Relaxed surfaces of CaMgP2O7 (P-1)

Miller indices refer to the conventional cell with roughly a = 6.4 Å, b = 6.5 Å, c = 6.6 Å, alpha = 66.3°, beta = 87.6°, gamma = 82.8°. A slab's termination, or an adsorbate's site, needn't be the most stable one. Unless it was free, the lattice is the bulk crystal's, which may come from another functional.

A (001) slab (4 Ca, 4 Mg, 28 O and 8 P atoms), relaxed in r2SCAN:
44
Lattice="6.4373 0 0 0.8509 6.4754 0 0 0 25.4918" pbc="T T F"
O 6.171 2.58 7.362
O 4.894 4.832 7.645
O 2.921 2.552 7.739
O 1.823 0.223 8.062
P 5.981 3.868 8.098
Mg 2.919 4.571 8.16
Ca 5.878 0.527 8.274
O 0.839 4.688 8.319
P 2.642 1.384 8.627
O 3.868 0.888 9.398
O 5.503 3.344 9.579
O 1.665 2.018 9.774
O 3.277 4.444 10.159
P 4.628 4.005 10.743
O 6.352 0.643 10.901
P 1.118 1.562 11.173
O 5.412 5.194 11.259
Mg 4.264 0.762 11.403
Ca 1.577 4.971 11.699
O 4.441 2.875 11.757
O 2.182 0.727 11.913
O 0.768 2.831 11.887
O 4.432 0.766 13.579
O 6.697 5.138 13.605
O 3.025 5.094 13.735
Ca 5.889 2.998 13.793
Mg 2.35 0.731 14.089
O 2.054 2.774 14.233
P 6.347 6.407 14.318
O 0.262 0.85 14.591
P 2.838 3.964 14.749
O 4.188 3.525 15.333
O 5.8 5.951 15.718
O 1.962 4.625 15.913
O 2.746 0.605 16.094
P 3.973 0.11 16.864
Ca 0.736 0.967 17.218
O 6.626 3.28 17.173
Mg 4.546 3.397 17.332
O 4.791 1.27 17.43
P 1.484 4.1 17.394
O 2.571 3.137 17.847
O 4.544 5.416 17.752
O 1.294 5.389 18.13

A (100) slab (4 Ca, 4 Mg, 28 O and 8 P atoms), relaxed in r2SCAN:
44
Lattice="6.531 0 0 2.6782 6.0558 0 0 0 28.1554" pbc="T T F"
O 6.944 2.19 7.716
O 4.45 1.509 7.919
P 5.822 1.602 8.518
O 6.434 0.118 8.845
Ca 2.446 2.206 8.789
O 7.696 4.233 9.58
O 3.638 4.142 9.762
O 5.736 2.258 9.925
P 2.403 5.039 9.928
Mg 5.723 4.279 10.076
O 2.899 0.28 10.336
O 8.841 5.669 11.321
O 1.693 2.059 11.62
P 2.748 0.963 11.695
Mg 6.052 1.618 11.797
O 6.051 3.83 12.084
O 4.05 1.359 12.347
O 4.769 5.915 12.687
Ca 1.881 4.201 13.188
P 5.32 4.537 13.238
O 4.095 3.806 13.705
O 6.21 1.221 13.83
O 6.354 4.808 14.325
O 1.938 2.223 14.45
P 0.713 1.492 14.918
Ca 4.152 1.828 14.967
O 1.263 0.114 15.468
O 8.514 4.67 15.808
O 6.513 2.199 16.072
Mg 6.512 4.411 16.358
O 4.34 3.97 16.535
P 3.285 5.066 16.46
O 3.723 0.36 16.835
O 3.134 5.749 17.819
Mg 6.841 1.75 18.079
P 3.63 0.99 18.228
O 6.828 3.771 18.23
O 2.395 1.887 18.393
O 4.868 1.796 18.575
O 6.13 5.911 19.31
Ca 3.587 3.823 19.367
P 6.742 4.427 19.638
O 8.114 4.52 20.236
O 5.62 3.838 20.44

A (101) slab (6 Ca, 6 Mg, 42 O and 12 P atoms), relaxed in r2SCAN:
66
Lattice="6.531 0 0 1.8395 8.8029 0 0 0 27.9727" pbc="T T F"
O 0.448 1.645 7.438
O 3.031 1.307 7.592
Mg 5.044 1.372 7.971
P 1.747 1.843 8.201
O 2.06 3.432 8.295
O 6.669 5.099 8.476
O 7.196 8.465 8.922
O 2.584 5.697 9.032
P 1.442 4.681 9.082
O 4.83 2.578 9.575
O 1.548 1.35 9.654
Ca 4.753 4.943 9.667
O 5.073 7.245 9.783
Ca 2.827 7.853 10.015
P 6.342 8.001 10.096
O 1.213 4.202 10.542
O 3.96 0.526 10.806
P 4.626 1.983 10.974
O 7.288 7.31 11.082
Mg 1.429 2.364 11.419
O 5.947 1.752 11.672
O 3.568 2.758 11.743
O 3.108 6.06 11.803
O 5.467 5.169 12.003
Mg 7.59 5.539 12.102
O 1.533 0.518 12.511
P 4.332 5.91 12.69
O 4.944 7.383 12.884
O 1.387 3.675 13.183
P 4.382 8.729 13.495
Ca 5.994 0.219 13.708
O 3.765 0.768 13.699
O 7.554 6.654 13.889
O 3.997 5.396 14.084
O 5.947 2.48 14.273
Ca 3.718 3.029 14.265
P 7.17 3.321 14.478
O 3.633 8.376 14.79
O 6.607 4.668 15.089
P 7.219 6.141 15.282
O 1.648 2.729 15.461
Mg 3.962 6.512 15.871
O 6.085 6.881 15.969
O 6.144 0.49 16.23
O 1.913 5.99 16.17
O 3.765 1.495 16.301
Mg 1.752 0.883 16.553
O 4.263 4.741 16.89
P 5.086 1.265 16.998
O 5.752 2.721 17.166
O 3.808 7.848 17.431
P 5.209 4.05 17.877
Ca 2.193 4.197 17.958
O 6.478 4.805 18.19
O 1.633 1.897 18.319
Ca 6.798 7.107 18.306
O 4.882 0.67 18.398
O 2.436 6.354 18.941
P 3.578 7.37 18.891
O 4.356 3.585 19.051
O 4.883 6.951 19.497
O 2.96 8.619 19.678
P 1.434 1.405 19.772
Mg 4.668 1.876 20.002
O 6.681 1.941 20.381
O 2.732 1.602 20.535

A (121) slab (8 Ca, 8 Mg, 56 O and 16 P atoms), relaxed in r2SCAN:
88
Lattice="8.993 0 0 -1.0683 9.2343 0 0 0 27.5546" pbc="T T F"
O 2.724 2.125 7.642
O 7.337 3.982 7.709
O 4.983 2.956 8.317
O 3.455 8.939 8.641
P 6.233 3.869 8.724
Ca 2.311 0.206 8.831
P 3.421 2.848 8.754
O 0.221 1.535 8.862
O 5.597 5.264 8.943
O 6.887 0.492 8.976
O 2.885 4.258 9.034
Ca 0.175 3.771 9.221
O 7.909 8.348 9.174
Mg 6.799 6.742 9.425
P 8.386 0.487 9.561
P 4.557 8.972 9.636
Mg 3.877 5.783 9.89
O 3.286 1.98 10.023
O 6.836 3.281 9.989
O 5.092 7.549 9.978
O 2.209 6.793 10.349
O 8.027 5.772 10.56
O 5.35 0.364 10.993
O 8.306 0.713 11.059
O 0.387 3.377 11.498
O 1.234 8.758 11.555
O 4.727 5.433 11.72
P 1.803 7.326 11.704
Mg 3.769 1.248 11.87
P 8.098 6.186 12.027
Ca 7.134 2.758 12.089
O 2.642 4.204 12.065
O 4.822 2.959 12.269
O 0.654 6.403 12.337
O 7.433 7.539 12.277
Mg 0.545 0.157 12.634
P 1.43 3.31 12.576
P 4.184 4.301 12.57
Ca 5.08 7.866 12.578
O 1.963 1.882 12.799
O 2.86 7.204 12.775
O 7.635 5.123 13.002
O 4.777 0.39 13.501
O 7.929 1.107 13.621
O 0.977 3.847 13.933
O 4.129 4.564 14.054
O 0.203 9.065 14.553
O 6.942 3.072 14.756
O 4.978 6.984 14.779
Mg 8.361 4.797 14.921
P 4.722 0.653 14.984
P 7.476 1.644 14.978
Ca 2.757 6.322 14.977
O 7.183 7.785 15.218
O 4.084 1.995 15.285
O 0.404 6.649 15.277
O 6.263 0.75 15.49
Ca 1.772 2.196 15.466
P -0.26 8.002 15.527
Mg 5.136 3.706 15.685
O 3.111 8.755 15.835
P 6.034 6.862 15.85
O 6.603 5.43 16
O 8.519 1.577 16.057
O 0.6 4.241 16.495
O 3.555 4.59 16.562
O -0.189 8.416 16.994
O 5.628 7.395 17.206
O 5.62 2.973 17.532
O 2.07 1.673 17.566
O 2.746 6.639 17.577
Mg 3.96 8.405 17.665
P 3.28 5.216 17.918
P 0.52 4.467 17.994
Mg 1.038 7.446 18.13
Ca 8.731 1.183 18.334
O -0.071 5.84 18.381
O 6.021 0.696 18.52
O 2.018 4.462 18.579
O 2.241 8.924 18.612
O -0.308 3.419 18.693
Ca 6.595 4.747 18.724
P 2.673 1.085 18.831
P 5.485 2.106 18.801
O 4.383 5.249 18.914
O 3.922 1.998 19.238
O 1.568 0.972 19.845
O 6.181 2.829 19.913

A (021) slab (8 Ca, 8 Mg, 56 O and 16 P atoms), relaxed in r2SCAN:
88
Lattice="6.4373 0 0 0.1657 12.1674 0 0 0 28.7531" pbc="T T F"
O 6.389 8.776 7.393
O 5.679 6.564 8.391
O 1.999 2.142 8.659
O 5.069 4.157 8.651
P 6.207 8.075 8.661
Ca 6.097 2.096 8.826
O 4.173 0.823 9.188
O 0.417 11.385 9.244
P 4.974 5.488 9.359
O 2.828 10.351 9.406
O 3.532 6.031 9.579
O 1.015 7.903 9.58
O 5.09 8.719 9.6
Mg 4.87 10.89 9.603
P 2.913 1.552 9.707
Mg 3.042 8.176 9.747
P 1.669 11.125 10.069
O 2.096 0.397 10.477
Ca 1.852 4.655 10.53
O 5.765 5.491 10.666
O 3.241 2.566 10.808
O 0.378 2.885 10.821
O 1.35 10.526 11.426
O 4.997 10.766 11.617
O 5.877 0.838 11.739
O 2.725 8.14 11.708
Ca 0.184 8.535 11.712
P 0.045 2.254 12.148
O 0.959 5.46 12.612
P 5.208 11.902 12.6
O 3.258 4.632 12.724
Mg 5.345 5.186 12.695
O 4.875 7.227 12.653
Mg 3.351 2.431 12.906
O 5.396 3.018 12.909
O 3.726 0.407 12.976
P 3.547 7.903 12.962
O 1.259 2.077 13.052
P 2.174 5.384 13.529
Ca 2.109 11.104 13.522
O 2.692 6.844 13.818
O 6.07 11.595 13.798
O 3.667 9.081 13.905
O 0.825 9.191 13.86
O 5.488 4.943 14.848
O 1.894 4.833 14.893
O 6.464 7.18 14.935
O 3.086 2.429 14.955
Ca 0.61 2.92 15.231
P 0.545 8.641 15.224
O 1.459 11.947 15.701
O 5.264 1.45 15.777
P 5.609 6.121 15.791
O 3.759 11.006 15.844
Mg 5.805 11.593 15.847
O 5.897 9.392 16.03
O 4.281 6.797 16.1
O 1.759 8.564 16.141
Mg 3.811 8.838 16.059
P 3.948 2.122 16.154
P 2.674 11.77 16.605
O 3.113 1.019 17.014
Ca 2.534 5.489 17.042
O 6.431 5.884 17.045
O 4.159 3.258 17.137
O 1.369 3.498 17.327
O 2.341 11.139 17.932
O 5.915 11.458 17.945
O 3.39 8.533 18.087
Ca 0.866 9.369 18.223
O 0.457 1.46 18.276
P 1.05 2.899 18.684
P 6.077 0.305 19.046
Mg 6.114 5.848 19.006
Mg 4.286 3.135 19.15
O 4.066 5.305 19.154
O 1.703 6.121 19.173
O 5.624 7.993 19.174
O 6.328 3.674 19.347
P 4.182 8.536 19.394
O 2.302 2.639 19.509
O 4.817 1.034 19.565
Ca 3.059 11.928 19.928
P 2.949 5.949 20.092
O 4.086 9.867 20.102
O 0.719 11.882 20.094
O 3.477 7.46 20.362
O 2.767 5.248 21.36

A (010) slab (4 Ca, 4 Mg, 28 O and 8 P atoms), relaxed in r2SCAN:
44
Lattice="6.4373 0 0 -0.3426 6.6128 0 0 0 28.0933" pbc="T T F"
O 4.327 2.039 7.665
O 5.629 4.024 8.652
P 4.656 2.689 8.937
O 0.436 6.241 8.982
Ca 1.384 1.817 9.419
O 3.398 3.21 9.676
P -0.151 5.057 9.679
O 5.541 1.889 9.915
O 0.96 4.279 10.448
O 5.158 5.408 10.694
Mg 3.085 4.776 10.799
O 3.206 0.162 11.337
Mg 5.317 0.725 11.579
O 0.96 1.225 11.688
P 2.124 0.518 12.378
O 2.751 3.824 12.506
O 4.894 2.511 12.606
Ca 0.245 4.019 12.685
O 1.374 5.967 13.238
P 3.604 2.879 13.328
O 5.007 6.122 13.331
O 2.758 1.516 13.434
O -0.039 1.305 14.659
O 3.806 3.312 14.762
P 5.209 6.555 14.765
O 1.002 3.468 14.856
Ca 2.131 5.415 15.409
O 4.261 0.31 15.488
O 6.062 5.61 15.588
P 0.594 2.303 15.715
O 1.758 1.597 16.405
Mg 3.839 2.097 16.514
O 5.95 2.66 16.757
Mg 5.728 4.658 17.294
O 3.655 4.027 17.399
O 1.415 5.156 17.646
O 3.614 0.932 18.178
P 2.527 4.377 18.414
O 5.415 6.224 18.417
Ca 1.335 1.005 18.675
O 1.94 3.194 19.111
P 4.499 0.133 19.156
O 3.184 5.41 19.442
O 4.829 0.782 20.428

A (102) slab (8 Ca, 8 Mg, 56 O and 16 P atoms), relaxed in r2SCAN:
88
Lattice="6.531 0 0 1.0008 14.1343 0 0 0 27.6581" pbc="T T F"
O 0.556 0.091 7.599
O 4.137 13.839 7.658
Mg 6.162 13.778 8.036
P 1.852 0.048 8.388
O 6.54 11.874 8.426
O 4.372 10.49 8.82
O 2.163 1.54 8.943
P 5.63 11.079 9.365
O 0.226 3.09 9.547
Ca 2.256 11.003 9.562
O 2.645 13.308 9.65
O 4.903 0.357 9.908
P 1.519 2.512 10.036
O 6.576 10.131 10.127
O 2.66 3.5 10.283
O 2.294 8.688 10.403
O 4.72 7.756 10.481
O 5.082 12.145 10.46
Ca 4.851 2.603 10.649
Mg 6.737 8.222 10.74
O 0.672 6.272 11.074
P 5.687 13.502 11.063
P 3.531 8.302 11.213
O 1.26 1.652 11.304
O 5.131 4.759 11.479
Mg 2.472 13.78 11.621
O 7.006 13.117 11.696
O 4.1 9.699 11.817
Ca 2.866 5.189 11.87
P 6.371 5.424 12.025
O 2.549 11.639 12.049
O 4.603 13.997 12.012
O 3.138 7.467 12.437
O 6.686 8.739 12.706
O 0.802 4.475 12.753
P 3.553 10.774 12.826
O 5.507 2.179 12.952
O 3.13 3.052 13.046
O 5.775 6.421 13.14
Mg 1.081 2.464 13.205
Ca 7.004 11.025 13.175
O 4.767 11.523 13.282
O 1.395 0.33 13.698
P 4.365 2.648 13.839
P 6.348 7.753 13.819
O 2.787 10.071 13.961
O 6.946 13.013 14.376
O 4.938 3.981 14.518
Mg 3.101 7.938 14.453
Ca 4.709 13.511 14.483
O 1.051 7.35 14.612
O 5.206 8.222 14.706
P 1.63 13.762 14.832
O 3.38 5.927 14.905
O 4.027 1.662 14.952
O 1.044 2.934 15.221
P 4.342 4.977 15.633
O 7.111 10.538 15.646
O 2.633 12.897 15.61
O 0.082 0.702 15.841
Ca 1.316 5.213 15.788
Mg 2.711 10.756 16.037
O 4.708 11.418 15.962
O 5.582 5.642 16.179
P 0.65 2.1 16.445
O 2.922 8.749 16.354
O 3.51 4.13 16.584
P 6.026 11.034 16.595
Mg 3.976 2.18 16.918
Ca 5.861 7.798 17.009
O 5.993 2.645 17.177
O 6.631 12.391 17.198
O 1.887 1.713 17.255
O 1.522 6.901 17.375
O 4.137 0.271 17.531
P 2.663 7.89 17.622
O 5.81 10.045 17.75
O 2.537 11.228 18.008
O 3.956 7.311 18.111
Ca 2.926 13.533 18.096
P 6.084 13.457 18.293
O 2.019 8.861 18.715
O 7.341 14.046 18.838
O 5.174 12.662 19.232
P 2.33 10.354 19.27
Mg 5.551 10.758 19.622
O 1.046 10.697 20
O 3.626 10.311 20.059

A (011) slab (4 Ca, 4 Mg, 28 O and 8 P atoms), relaxed in r2SCAN:
44
Lattice="6.4373 0 0 0.5083 7.1596 0 0 0 26.4127" pbc="T T F"
O 3.01 0.36 7.393
Ca 2.396 2.436 8.269
P 4.001 6.997 8.72
O 5.092 5.967 8.772
O 0.532 1.635 9.061
O 2.709 6.268 9.426
O 1.125 4.353 9.512
O 3.705 1.092 9.587
O 3.521 3.904 9.932
Mg 5.585 4.516 10.021
P 2.371 4.931 10.175
P 0.315 1.629 10.539
O 6.189 0.183 10.902
O 5.689 2.649 11.012
Mg 3.666 2.065 11.315
O 1.57 1.87 11.393
O 2.198 5.222 11.649
O 5.792 5.281 11.873
P 5.954 6.759 12.195
O 4.104 0.313 12.314
Ca 0.906 3.614 12.918
O 3.327 3.086 13.03
O 6.857 7.026 13.382
Ca 2.84 6.497 13.495
O 5.572 2.639 14.099
P 4.23 3.353 14.218
O 4.391 4.831 14.54
O 1.548 4.889 14.763
O 1.668 1.082 15.019
Mg 6.01 0.886 15.098
O 3.986 0.303 15.401
O 3.486 2.769 15.511
P 2.923 1.323 15.874
P 1.375 5.18 16.238
Mg 4.599 5.595 16.392
O 6.663 6.208 16.48
O 5.97 1.86 16.826
O 2.621 5.758 16.901
O 1.037 3.843 16.986
O 2.706 1.317 17.352
O 5.091 4.145 17.641
P 6.183 3.114 17.693
Ca 0.841 0.515 18.144
O 0.228 2.592 19.02
